Relaxed structures: P21/c XeF3(10-1) on R-3m Ge4As2Te7(0001)

1 cell of XeF3(10-1) on 4 of Ge4As2Te7(0001), with [010] along [10-10]; the film is strained by −0.5% and −3.6% in the plane and +1.8% along its normal. The learned potential PET-MAD placed the film on the substrate, for up to three pairs of terminations. DFT then relaxed up to 6 Å on each side of the interface, with the rest of the substrate held and the rest of the film rigid, and the same atoms of each slab alone.

The interface (8 As, 54 F, 16 Ge, 28 Te and 18 Xe atoms), relaxed in r2SCAN+rVV10:
124
Lattice="0 7.1746 0 -8.2846 0 0 0 0 57.6" pbc="T T F"
Te -8.283 0.001 6.952
Te -4.141 0.001 6.952
Te -6.212 3.588 6.952
Te -2.07 3.588 6.952
As -4.141 2.392 8.489
As 0.001 2.392 8.489
As -6.213 5.979 8.489
As -2.07 5.979 8.489
Te -6.209 1.198 10.325
Te -2.067 1.198 10.325
Te -8.28 4.785 10.325
Te -4.138 4.785 10.325
Ge -4.142 0 11.99
Ge 0 0 11.99
Ge -6.213 3.587 11.99
Ge -2.071 3.587 11.99
Te -4.142 2.392 13.785
Te 0 2.392 13.785
Te -6.213 5.979 13.785
Te -2.071 5.979 13.785
Ge -6.213 1.196 15.498
Ge -2.071 1.196 15.498
Ge -4.142 4.783 15.498
Ge 0 4.783 15.498
Te -4.142 0 17.259
Te 0 0 17.259
Te -6.213 3.587 17.259
Te -2.071 3.587 17.259
Ge -4.142 2.392 19.019
Ge 0 2.392 19.019
Ge -6.213 5.979 19.019
Ge -2.071 5.979 19.019
Te -6.213 1.196 20.732
Te -2.071 1.196 20.732
Te -4.142 4.783 20.732
Te 0 4.783 20.732
Ge -4.142 0 22.528
Ge 0 0 22.528
Ge -6.213 3.587 22.528
Ge -2.071 3.587 22.528
Te -4.125 2.366 24.093
Te -0.057 2.37 24.075
Te -6.232 5.967 24.09
Te -2.02 5.988 24.133
As -6.161 1.198 26.127
As -4.227 4.867 26.082
As -0.21 4.901 26.066
As -1.644 1.568 27.519
Te -6.083 3.562 27.499
Te -4.295 7.088 27.545
Te -7.9 6.843 27.756
Te -2.227 4.395 27.861
F -0.207 2.385 28.336
F -2.208 1.214 29.164
F -6.243 0.686 30.714
F -7.425 3.706 30.652
Xe -4.802 2.084 30.876
F -3.422 3.554 30.946
Xe -0.531 2.481 31.434
F -1.462 5.5 31.467
F -4.014 6.428 31.719
F -1.986 1.322 32.188
Xe -2.693 5.733 32.979
F -5.479 4.159 33.083
Xe -6.839 5.637 33.133
F -8.207 7.095 33.214
F -5.862 1.361 33.97
F -3.428 2.728 34.092
F -1.428 4.933 34.267
F -3.954 6.079 34.454
F -2.01 0.625 35.367
Xe -4.708 2.048 35.409
Xe -0.593 2.046 35.443
F -7.442 3.457 35.504
F -7.854 6.311 36.251
F -5.396 4.951 36.386
F -5.989 1.388 36.75
F -3.545 2.737 36.833
F -4.014 7.059 37.645
F -1.165 4.183 37.749
Xe -6.722 5.611 37.7
Xe -2.593 5.619 37.687
F -1.619 1.295 38.532
F -7.471 2.639 38.603
F -8.03 6.274 39.03
F -5.59 4.939 39.164
F -6.03 0.605 39.903
Xe -4.605 2.037 39.978
Xe -0.473 2.012 39.964
F -3.187 3.467 40.02
F -3.64 6.311 40.813
F -1.181 4.951 40.948
F -1.774 1.388 41.312
F -7.615 2.737 41.395
Xe -6.663 5.619 42.249
F -8.084 7.059 42.206
F -5.235 4.183 42.311
Xe -2.507 5.611 42.261
F -5.689 1.295 43.094
F -3.257 2.639 43.165
F -3.816 6.274 43.592
F -1.375 4.939 43.726
F -1.815 0.605 44.464
Xe -4.543 2.012 44.526
Xe -0.391 2.037 44.54
F -7.257 3.467 44.582
F -5.188 4.99 45.556
F -7.63 6.342 45.606
F -5.813 1.356 45.891
F -3.381 2.736 45.954
F -3.689 7.07 46.775
Xe -2.27 5.631 46.904
F -0.848 4.202 47.038
Xe -6.42 5.604 46.982
F -1.147 1.312 47.799
F -7.032 2.749 47.846
F -5.173 4.883 48.325
F -7.663 6.203 48.415
F -5.577 0.596 49.045
Xe -8.261 2.029 49.225
Xe -4.106 1.979 49.156
F -2.661 3.378 49.307
F -1.175 1.25 50.586
F -7.063 2.732 50.627

The strained slab of P21/c XeF3(10-1) alone (54 F and 18 Xe atoms), relaxed in r2SCAN+rVV10:
72
Lattice="0 7.1746 0 -8.2846 0 0 0 0 34.56" pbc="T T F"
F -2.081 1.304 6.661
F -7.966 2.691 6.661
Xe -0.891 2.017 8.039
F -6.48 0.68 8.062
Xe -5.036 2.082 8.108
F -3.588 3.47 8.162
F -1.48 5.109 8.902
F -3.995 6.332 8.995
F -2.131 1.352 9.414
F -8.003 2.731 9.452
Xe -2.736 5.637 10.325
F -0.009 7.043 10.322
Xe -6.885 5.614 10.408
F -5.481 4.173 10.485
F -5.819 1.348 11.324
F -3.388 2.713 11.396
F -1.519 4.917 11.692
F -3.978 6.181 11.743
F -1.953 0.603 12.611
Xe -4.648 2.039 12.744
Xe -0.522 2.02 12.702
F -7.389 3.442 12.788
F -7.783 6.298 13.583
F -5.324 4.938 13.718
F -5.917 1.374 14.082
F -3.473 2.724 14.165
Xe -6.65 5.597 15.032
Xe -2.522 5.605 15.019
F -3.943 7.045 14.976
F -1.093 4.17 15.081
F -1.547 1.282 15.864
F -7.4 2.625 15.935
F -7.959 6.26 16.362
F -5.518 4.925 16.496
F -5.958 0.591 17.234
Xe -4.534 2.023 17.31
Xe -0.402 1.998 17.296
F -3.115 3.453 17.352
F -3.568 6.298 18.145
F -1.11 4.938 18.28
F -1.703 1.374 18.644
F -7.543 2.724 18.727
F -8.013 7.045 19.538
F -5.163 4.17 19.642
Xe -6.592 5.605 19.581
Xe -2.436 5.597 19.593
F -5.617 1.282 20.425
F -3.186 2.625 20.497
F -3.744 6.26 20.924
F -1.304 4.925 21.058
F -1.744 0.591 21.796
Xe -4.472 1.998 21.857
Xe -0.319 2.023 21.872
F -7.186 3.453 21.913
F -5.116 4.976 22.888
F -7.559 6.328 22.938
F -5.742 1.342 23.223
F -3.31 2.723 23.285
F -3.618 7.056 24.107
Xe -2.199 5.618 24.236
Xe -6.349 5.591 24.314
F -0.776 4.188 24.369
F -1.076 1.298 25.131
F -6.961 2.735 25.178
F -5.102 4.869 25.657
F -7.592 6.189 25.747
F -5.506 0.582 26.377
Xe -4.034 1.965 26.488
Xe -8.19 2.015 26.557
F -2.59 3.364 26.639
F -1.104 1.236 27.917
F -6.992 2.718 27.959
